Relaxed crystal structures

RhMo2Te4 (P63/mmc), relaxed in r2SCAN+rVV10:
{"group": "P6_3/mmc", "cell": {"a": 3.73, "c": 28.345}, "sites": [["Rh", "2a", 0, 0, 0], ["Mo", "4e", 0, 0, 0.1158], ["Te", "4f", "1/3", "2/3", 0.056], ["Te", "4f", "1/3", "2/3", 0.1768]]}

RhMo2Te4 (P-1), relaxed in r2SCAN+rVV10:
{"group": "P-1", "cell": {"a": 7.235, "b": 7.012, "c": 6.989, "alpha": 95.29, "beta": 95.77, "gamma": 91.96}, "sites": [["Rh", "2i", 0.2341, 0.412, 0.5443], ["Mo", "2i", 0.545, 0.2464, 0.4157], ["Mo", "2i", 0.4133, 0.5396, 0.2432], ["Te", "2i", 0.3792, 0.1267, 0.7306], ["Te", "2i", 0.7319, 0.3665, 0.1247], ["Te", "2i", 0.1154, 0.7266, 0.3732], ["Te", "2i", 0.2072, 0.2037, 0.203]]}

RhMo2Te4 (P-1), relaxed in r2SCAN+rVV10:
{"group": "P-1", "cell": {"a": 6.584, "b": 7.09, "c": 7.383, "alpha": 76.09, "beta": 67.37, "gamma": 89.93}, "sites": [["Rh", "1a", 0, 0, 0], ["Rh", "1c", 0, 0.5, 0], ["Mo", "2i", 0.6735, 0.8878, 0.5179], ["Mo", "2i", 0.6735, 0.3534, 0.5201], ["Te", "2i", 0.9769, 0.8202, 0.7209], ["Te", "2i", 0.9866, 0.3211, 0.714], ["Te", "2i", 0.4295, 0.0472, 0.8091], ["Te", "2i", 0.4434, 0.5529, 0.7923]]}

RhMo2Te4 (P1), relaxed in r2SCAN+rVV10:
{"group": "P1", "cell": {"a": 7.166, "b": 7.134, "c": 6.982, "alpha": 91.13, "beta": 96.4, "gamma": 93.43}, "sites": [["Rh", "1a", 0.222, 0.416, 0.544], ["Rh", "1a", 0.5767, 0.2175, 0.3923], ["Mo", "1a", 0.4246, 0.5431, 0.2406], ["Mo", "1a", 0.7587, 0.5819, 0.4469], ["Mo", "1a", 0.4651, 0.7517, 0.5653], ["Mo", "1a", 0.5911, 0.4539, 0.7346], ["Te", "1a", 0.3946, 0.1237, 0.7035], ["Te", "1a", 0.7423, 0.3762, 0.1123], ["Te", "1a", 0.1232, 0.725, 0.3537], ["Te", "1a", 0.6295, 0.88, 0.2367], ["Te", "1a", 0.2809, 0.6269, 0.8633], ["Te", "1a", 0.8915, 0.2559, 0.6279], ["Te", "1a", 0.2256, 0.217, 0.216], ["Te", "1a", 0.808, 0.783, 0.7845]]}

RhMo2Te4 (P-1), relaxed in r2SCAN+rVV10:
{"group": "P-1", "cell": {"a": 9.757, "b": 10.377, "c": 7.001, "alpha": 88.84, "beta": 96.28, "gamma": 89.87}, "sites": [["Rh", "2i", 0.8193, 0.0914, 0.0501], ["Mo", "2i", 0.8966, 0.8553, 0.921], ["Mo", "2i", 0.9776, 0.0638, 0.7444], ["Te", "2i", 0.7485, 0.8779, 0.2371], ["Te", "2i", 0.0549, 0.8198, 0.6258], ["Te", "2i", 0.9202, 0.3055, 0.8699], ["Te", "2i", 0.7061, 0.0069, 0.7117], ["Mo", "2i", 0.3342, 0.5851, 0.0383], ["Rh", "2i", 0.3854, 0.3419, 0.9028], ["Mo", "2i", 0.4807, 0.5665, 0.748], ["Te", "2i", 0.2477, 0.367, 0.2198], ["Te", "2i", 0.5473, 0.3233, 0.6222], ["Te", "2i", 0.4314, 0.8071, 0.8787], ["Te", "2i", 0.2087, 0.499, 0.6983]]}

RhMo2Te4 (P-1), relaxed in r2SCAN+rVV10:
{"group": "P-1", "cell": {"a": 9.694, "b": 10.488, "c": 6.982, "alpha": 87.31, "beta": 95.64, "gamma": 90.11}, "sites": [["Rh", "2i", 0.0727, 0.8432, 0.0581], ["Rh", "2i", 0.1416, 0.5778, 0.9108], ["Mo", "2i", 0.2314, 0.8119, 0.7535], ["Mo", "2i", 0.4215, 0.6659, 0.9648], ["Mo", "2i", 0.3569, 0.8964, 0.0878], ["Mo", "2i", 0.2729, 0.6854, 0.2563], ["Te", "2i", 0.0019, 0.6232, 0.2307], ["Te", "2i", 0.3056, 0.574, 0.6289], ["Te", "2i", 0.1721, 0.0512, 0.8716], ["Te", "2i", 0.5021, 0.8839, 0.7631], ["Te", "2i", 0.197, 0.9289, 0.3816], ["Te", "2i", 0.3255, 0.4422, 0.1373], ["Te", "2i", 0.9657, 0.7494, 0.7273], ["Te", "2i", 0.5493, 0.744, 0.3029]]}

RhMo2Te4 (P-1), relaxed in r2SCAN+rVV10:
{"group": "P-1", "cell": {"a": 13.717, "b": 10.891, "c": 14.585, "alpha": 89.36, "beta": 88.58, "gamma": 128.61}, "sites": [["Rh", "1a", 0, 0, 0], ["Rh", "2i", 0.217, 0.895, 0.0103], ["Rh", "2i", 0.4189, 0.7583, 0.005], ["Rh", "2i", 0.6357, 0.6341, 0.0078], ["Rh", "2i", 0.8577, 0.5187, 0.0023], ["Te", "2i", 0.1542, 0.2714, 0.0835], ["Te", "2i", 0.3776, 0.1681, 0.0896], ["Te", "2i", 0.5882, 0.031, 0.0854], ["Te", "2i", 0.7963, 0.9091, 0.0894], ["Te", "2i", 0.0079, 0.7959, 0.0979], ["Te", "2i", 0.244, 0.7153, 0.1098], ["Te", "2i", 0.4578, 0.5907, 0.1089], ["Te", "2i", 0.682, 0.4695, 0.1103], ["Te", "2i", 0.9243, 0.3613, 0.0856], ["Mo", "2i", 0.0626, -0.0359, 0.6035], ["Mo", "2i", 0.3962, -0.0355, 0.6024], ["Mo", "2i", 0.7303, -0.0338, 0.6025], ["Mo", "2i", 0.0172, 0.8642, 0.4339], ["Mo", "2i", 0.3511, 0.8644, 0.4332], ["Mo", "2i", 0.6858, 0.8668, 0.433], ["Mo", "2i", 0.1702, 0.1723, 0.4653], ["Mo", "2i", 0.5036, 0.1734, 0.4655], ["Mo", "2i", 0.838, 0.1749, 0.466], ["Te", "2i", 0.2193, 0.2803, 0.6461], ["Te", "2i", 0.5522, 0.2811, 0.6451], ["Te", "2i", 0.8878, 0.2831, 0.6453], ["Te", "2i", 0.9015, 0.6391, 0.579], ["Te", "2i", 0.2358, 0.6392, 0.5784], ["Te", "2i", 0.5692, 0.6401, 0.5782], ["Te", "2i", 0.1285, 0.0772, 0.2827], ["Te", "2i", 0.4615, 0.0786, 0.2844], ["Te", "2i", 0.7971, 0.0839, 0.2835]]}

RhMo2Te4 (P1), relaxed in r2SCAN+rVV10:
{"group": "P1", "cell": {"a": 7.181, "b": 14.169, "c": 6.965, "alpha": 92.32, "beta": 96.3, "gamma": 92.9}, "sites": [["Rh", "1a", 0.224, 0.208, 0.5443], ["Rh", "1a", 0.7859, 0.3022, 0.4439], ["Rh", "1a", 0.5629, 0.0974, 0.3867], ["Mo", "1a", 0.465, 0.3755, 0.568], ["Mo", "1a", 0.424, 0.2677, 0.2455], ["Mo", "1a", 0.5899, 0.2253, 0.7335], ["Te", "1a", 0.3922, 0.0587, 0.7019], ["Te", "1a", 0.6298, 0.4374, 0.2467], ["Te", "1a", 0.7295, 0.1888, 0.1218], ["Te", "1a", 0.2816, 0.314, 0.8666], ["Te", "1a", 0.1256, 0.3663, 0.3555], ["Te", "1a", 0.8812, 0.1369, 0.6129], ["Te", "1a", 0.2181, 0.1052, 0.2127], ["Te", "1a", 0.8077, 0.3898, 0.7859], ["Rh", "1a", 0.2681, 0.7018, 0.5099], ["Mo", "1a", 0.7876, 0.7935, 0.4182], ["Mo", "1a", 0.5856, 0.6226, 0.3861], ["Mo", "1a", 0.4935, 0.8761, 0.5382], ["Mo", "1a", 0.4489, 0.7689, 0.2029], ["Mo", "1a", 0.6279, 0.7291, 0.7168], ["Te", "1a", 0.4156, 0.5625, 0.708], ["Te", "1a", 0.6521, 0.9384, 0.2076], ["Te", "1a", 0.7698, 0.6832, 0.089], ["Te", "1a", 0.3089, 0.8119, 0.8307], ["Te", "1a", 0.1508, 0.8562, 0.3292], ["Te", "1a", 0.9263, 0.6284, 0.6037], ["Te", "1a", 0.2403, 0.6027, 0.1732], ["Te", "1a", 0.8363, 0.8983, 0.7575]]}

Rh3Te4 (R-3), no spin, relaxed in r2SCAN+rVV10:
{"group": "R-3", "cell": {"a": 9.981, "c": 11.543}, "sites": [["Rh", "18f", 0.1934, 0.1682, 0.1269], ["Te", "18f", 0.0507, 0.3203, 0.0802], ["Te", "6c", 0, 0, 0.2926]]}

RhMo2Te4 (P-1), relaxed in HSE06+D3:
{"group": "P-1", "cell": {"a": 7.013, "b": 6.81, "c": 6.783, "alpha": 95.78, "beta": 96.81, "gamma": 90.32}, "sites": [["Rh", "2i", 0.222, 0.416, 0.5398], ["Mo", "2i", 0.5446, 0.2406, 0.4164], ["Mo", "2i", 0.4128, 0.5404, 0.2364], ["Te", "2i", 0.3739, 0.1319, 0.7371], ["Te", "2i", 0.7411, 0.354, 0.1292], ["Te", "2i", 0.1111, 0.7446, 0.3632], ["Te", "2i", 0.2026, 0.2036, 0.1893]]}

RhMo2Te4 (P1), relaxed in HSE06+D3:
{"group": "P1", "cell": {"a": 6.959, "b": 6.929, "c": 6.779, "alpha": 90.06, "beta": 97.45, "gamma": 93.41}, "sites": [["Rh", "1a", 0.222, 0.416, 0.544], ["Rh", "1a", 0.5827, 0.2078, 0.4014], ["Mo", "1a", 0.4334, 0.5448, 0.24], ["Mo", "1a", 0.7756, 0.5817, 0.4542], ["Mo", "1a", 0.4777, 0.7605, 0.5659], ["Mo", "1a", 0.602, 0.4536, 0.7451], ["Te", "1a", 0.3971, 0.122, 0.721], ["Te", "1a", 0.7587, 0.3699, 0.124], ["Te", "1a", 0.131, 0.7377, 0.3438], ["Te", "1a", 0.6425, 0.8823, 0.2271], ["Te", "1a", 0.2853, 0.6311, 0.8606], ["Te", "1a", 0.9024, 0.245, 0.6456], ["Te", "1a", 0.2252, 0.2154, 0.2109], ["Te", "1a", 0.8278, 0.7847, 0.796]]}

RhMo2Te4 (P-1), relaxed in r2SCAN+rVV10:
{"group": "P-1", "cell": {"a": 9.607, "b": 9.599, "c": 9.71, "alpha": 64.67, "beta": 64.51, "gamma": 65.53}, "sites": [["Rh", "2i", 0.0692, 0.3889, 0.2016], ["Rh", "2i", 0.386, 0.2046, 0.5689], ["Mo", "2i", 0.1026, 0.309, 0.941], ["Mo", "2i", 0.1897, 0.5657, 0.8885], ["Mo", "2i", 0.3098, 0.9357, 0.6022], ["Mo", "2i", 0.4397, 0.1065, 0.3121], ["Te", "2i", 0.0074, 0.8702, 0.7484], ["Te", "2i", 0.1363, 0.2448, 0.4896], ["Te", "2i", 0.1542, 0.6531, 0.1356], ["Te", "2i", 0.2295, 0.4912, 0.6314], ["Te", "2i", 0.2505, 0.0087, 0.8697], ["Te", "2i", 0.3652, 0.8486, 0.3457], ["Te", "2i", 0.3645, 0.2601, 0.017], ["Te", "2i", 0.489, 0.6277, 0.7346]]}
